Relaxed surfaces of Ba4Nb2O9 (P321)

Miller indices refer to the conventional cell with roughly a = 10.3 Å, c = 8.5 Å. A slab's termination, or an adsorbate's site, needn't be the most stable one. Unless it was free, the lattice is the bulk crystal's, which may come from another functional.

A (10-10) slab (24 Ba, 12 Nb and 54 O atoms), relaxed in r2SCAN:
90
Lattice="8.4696 0 0 0 10.2742 0 0 0 33.7134" pbc="T T F"
O 3.93 9.133 8.211
O 0.287 9.351 8.2
O 6.35 0.808 8.39
Nb 7.862 0.046 9.419
Ba 2.187 3.226 9.438
Nb 4.8 10.194 9.364
O 4.003 1.683 9.542
Ba 0.008 7.184 9.473
Ba 6.27 3.035 9.631
Ba 4.318 6.984 9.645
O 6.355 8.772 9.615
O 0.193 1.801 9.71
O 1.996 5.909 10.623
O 6.588 5.868 10.742
O 4.297 4.36 10.922
O 0.181 9.358 10.971
O 4.035 9.455 10.979
O 6.352 0.854 11.063
O 1.954 3.388 12.112
Nb 2.728 5.126 12.234
O 4.199 6.648 12.245
Nb 5.752 5.161 12.303
Ba 6.305 8.71 12.293
Ba 8.446 1.595 12.444
Ba 4.276 1.777 12.402
O 6.575 3.485 12.515
Ba 2.185 8.66 12.597
O 4.181 4.41 13.552
O 1.836 5.955 13.683
O 6.495 6.139 13.75
O 2.146 0.679 14.06
O 4.472 9.295 14.087
O 8.274 9.308 14.08
Ba 4.201 6.759 15.147
Ba 2.182 3.263 15.25
O 4.491 1.697 15.269
O 8.28 1.717 15.286
Ba 6.3 3.58 15.413
Ba 8.455 6.906 15.378
Nb 0.627 0.021 15.455
Nb 3.677 0.019 15.456
O 2.136 8.737 15.575
O 2.15 0.908 16.727
O 0.2 4.477 16.697
O 3.98 4.474 16.707
O 6.319 6.045 16.987
O 4.489 9.611 17.006
O 8.269 9.614 17.016
O 6.334 3.6 18.139
Ba 0.015 1.769 18.335
Nb 4.793 5.156 18.258
Nb 7.842 5.158 18.258
Ba 2.169 8.717 18.3
O 3.979 6.834 18.444
O 0.189 6.854 18.428
Ba 6.288 8.4 18.463
Ba 4.268 1.622 18.567
O 0.195 4.171 19.633
O 3.998 4.158 19.627
O 6.324 5.816 19.654
O 6.634 0.818 20.03
O 1.975 1.002 19.963
O 4.289 9.547 20.162
Ba 6.285 3.523 21.116
O 1.895 8.622 21.198
Ba 0.024 6.732 21.269
Ba 4.194 6.914 21.311
Nb 2.718 0.024 21.411
Ba 2.164 3.573 21.42
O 4.271 1.511 21.468
Nb 5.741 10.263 21.479
O 6.516 8.525 21.602
O 8.288 4.221 22.742
O 4.435 4.318 22.734
O 2.118 5.991 22.65
O 4.173 9.497 22.791
O 1.882 0.731 22.971
O 6.474 0.772 23.09
O 8.276 6.938 24.004
Ba 4.151 1.847 24.068
O 2.115 3.635 24.098
Ba 2.2 8.172 24.083
Ba 8.462 2.047 24.24
O 4.467 6.82 24.171
Nb 3.669 5.056 24.349
Nb 0.608 5.183 24.295
Ba 6.283 8.363 24.276
O 2.12 5.945 25.324
O 4.539 3.996 25.503
O 8.182 4.214 25.513

A (11-20) slab (24 Ba, 12 Nb and 54 O atoms), relaxed in r2SCAN with the first 39 atoms held:
90
Lattice="8.4696 0 0 0 17.7954 0 0 0 24.7133" pbc="T T F"
O 4.471 4.482 10.524
O 8.277 4.508 10.501
O 4.235 7.602 10.548
O 4.235 10.194 10.548
O 0.193 13.287 10.501
O 3.998 13.314 10.524
O 4.471 1.581 10.75
O 8.277 1.588 10.784
O 0.193 16.208 10.784
O 3.998 16.215 10.75
O 2.133 3.086 11.336
O 6.337 14.709 11.336
Ba 2.185 5.818 11.38
Ba 6.285 11.977 11.38
Ba 2.185 0.171 11.479
O 1.928 8.806 11.506
O 6.542 8.989 11.506
Ba 6.285 17.625 11.479
Ba 6.285 5.989 11.676
Ba 2.185 11.807 11.676
Ba 4.235 8.898 13.037
Ba 0 3.019 13.194
Ba 0 14.777 13.194
Ba 4.235 2.804 13.318
O 0.193 6.095 13.251
O 3.998 6.062 13.262
Ba 0 8.898 13.285
O 4.471 11.733 13.262
O 8.277 11.7 13.251
Ba 4.235 14.992 13.318
O 4.235 0 13.44
O 6.542 1.432 14.004
O 1.928 16.363 14.004
O 6.337 4.661 14.064
O 2.133 13.134 14.064
O 1.928 1.524 14.163
O 6.542 16.272 14.163
O 6.337 7.323 14.273
O 2.133 10.473 14.273
O 4.502 2.682 8.121
O 8.3 2.799 8.142
O 0.17 14.997 8.142
O 3.967 15.113 8.121
Ba 0.048 5.731 8.231
Ba 8.422 12.065 8.231
Ba 0 0 8.348
Ba 4.235 0 8.29
O 4.235 8.898 8.334
Ba 4.164 6.122 8.362
Ba 4.305 11.673 8.362
O 1.905 7.385 8.945
O 6.565 10.411 8.945
O 2.163 4.265 8.965
O 6.307 13.531 8.965
O 2.122 1.409 9.149
O 6.548 7.263 9.053
O 1.922 10.532 9.053
O 6.347 16.387 9.149
Nb 3.675 2.97 9.726
Nb 4.795 14.826 9.726
Nb 0.66 2.943 9.783
Nb 2.696 8.929 9.753
Nb 5.774 8.867 9.753
Nb 7.81 14.853 9.783
Nb 5.727 0.035 14.986
Nb 7.89 5.917 14.99
Nb 4.779 5.961 14.98
Nb 3.691 11.835 14.98
Nb 0.579 11.878 14.99
Nb 2.742 17.76 14.986
O 0.183 4.259 15.628
O 8.286 13.536 15.628
O 4.273 1.387 15.684
O 4.002 4.364 15.694
O 4.468 13.432 15.694
O 4.196 16.408 15.684
O 0.231 7.395 15.817
O 3.994 7.424 15.837
O 4.476 10.372 15.837
O 8.239 10.401 15.817
Ba 6.259 3.156 16.341
Ba 2.211 14.639 16.341
O 6.355 5.833 16.385
O 2.114 11.963 16.385
Ba 2.158 2.767 16.53
Ba 6.339 8.636 16.495
Ba 2.13 9.16 16.495
Ba 6.311 15.028 16.53
O 1.901 0.068 16.615
O 6.568 17.727 16.615

A (01-11) slab (36 Ba, 18 Nb and 81 O atoms), relaxed in r2SCAN with the first 61 atoms held:
135
Lattice="10.2742 0 0 -5.1371 12.2843 0 0 0 34.5651" pbc="T T F"
Ba 1.743 3.653 13.229
O 6.823 3.943 13.22
O -0.748 9.698 13.322
O 4.186 10.067 13.297
O 0.933 6.131 13.532
Ba 3.556 0.119 13.577
O -0.701 2.527 14.035
Ba -3.238 8.759 14.215
O 1.496 8.759 14.215
O 4.436 2.708 14.396
Ba -1.581 5.115 14.854
O 0.933 11.388 14.899
O 4.186 7.451 15.134
O -0.748 7.821 15.109
O 1.686 1.291 15.211
Ba 6.88 1.581 15.201
Nb 0 9.796 15.305
Nb 0 1.974 15.69
Ba 3.458 10.049 15.818
O -1.707 10.416 15.823
O 0.872 3.934 15.906
O 9.289 0.412 16.048
O 6.812 6.543 15.999
Ba 1.619 6.729 16.148
O 8.738 3.101 16.699
Nb 5.137 7.006 16.675
O 5.801 9.068 16.824
Ba 3.26 3.008 16.859
O 0.774 9.246 16.937
O 4.413 5.35 17.134
Ba -3.486 11.679 17.283
O -0.724 5.724 17.431
O 5.911 1.828 17.628
O 0.664 2.006 17.741
Ba -1.877 8.066 17.706
Nb 0 4.068 17.89
O 3.601 7.973 17.866
Ba 6.756 4.345 18.417
O 4.152 10.662 18.517
O 1.675 4.531 18.566
O 3.43 0.658 18.742
Ba 8.595 1.025 18.747
O 6.01 7.14 18.659
Nb 5.137 9.1 18.875
Nb 5.137 1.278 19.26
O -0.951 3.623 19.431
Ba 1.743 9.493 19.364
O -3.451 9.783 19.354
O 4.389 3.253 19.456
Ba 3.556 5.959 19.711
O 0.933 11.971 19.666
O -0.701 8.366 20.169
Ba 1.9 2.315 20.35
O 6.634 2.315 20.35
O 4.436 8.547 20.53
O 6.07 4.943 21.033
Ba -1.581 10.955 20.988
O 4.389 1.376 21.243
O 9.324 1.007 21.268
O 1.686 7.131 21.345
Ba 6.88 7.421 21.336
O 4.034 9 8.036
O -0.014 2.117 8.536
O 1.271 5.127 8.551
Ba 3.746 11.664 8.729
O 4.108 1.664 9.041
Ba 1.937 7.711 9.04
O 6.796 7.772 9.074
Nb 0.128 3.82 9.262
Nb 5.158 8.529 9.456
Ba 3.626 4.181 9.707
O -4.341 10.433 9.707
O 6.856 0.469 9.902
O -1.482 4.408 9.936
O 4.151 6.887 9.915
Ba 1.846 0.756 10.135
Nb 5.205 1.173 10.45
O 3.546 9.644 10.625
O 5.83 3.155 10.721
Ba -1.979 9.44 10.743
O 1.101 3.311 10.764
Ba 6.863 5.836 10.944
O -0.8 11.813 10.919
O 4.481 12.26 11.22
O 0.755 8.23 11.402
Ba 8.326 2.239 11.581
O 5.807 8.526 11.575
Nb 5.088 10.536 11.744
O 3.603 2.118 11.755
Ba 1.581 10.815 12.203
O 4.138 4.818 12.306
O -3.444 11.007 12.35
O 6.02 1.262 12.534
O -1.723 7.125 12.571
Ba 3.495 7.475 12.6
Nb 5.134 3.247 12.73
Nb 0.006 7.729 13.094
Nb 5.143 3.347 21.461
Nb 0.018 7.81 21.851
Ba 8.659 3.635 21.974
O 3.425 3.969 21.986
O 1.717 0.123 22.141
O 0.809 9.817 22.058
O -1.023 6.287 22.249
Ba 6.77 0.309 22.323
Nb 0.006 0.576 22.804
Ba 3.283 8.92 22.918
O 0.693 2.581 22.978
O -1.537 8.937 22.954
O 5.884 2.776 23.126
O 4.479 11.167 23.309
O 5.681 7.922 23.529
Ba 1.821 5.246 23.666
Ba 3.157 1.659 23.832
O -0.865 11.576 23.763
O 8.686 1.495 23.932
O 0.794 7.854 23.885
Nb 0.01 9.939 24.072
Ba -3.389 10.224 24.623
O -0.942 4.219 24.661
O 1.718 10.534 24.666
O 0.808 0.658 24.829
Ba -1.604 6.868 24.942
Nb 0.03 2.589 25.118
O 3.449 6.595 25.21
O 6.252 5.654 25.294
Nb 5.29 7.309 25.251
Ba 7.029 3.287 25.419
O 1.689 3.303 25.507
O 4.252 9.11 25.734
O -0.672 9.32 25.671
Ba 3.738 11.784 25.767
O 6.717 8.162 26.135
Ba 2.019 8.31 26.27
O 9.234 2.103 26.558
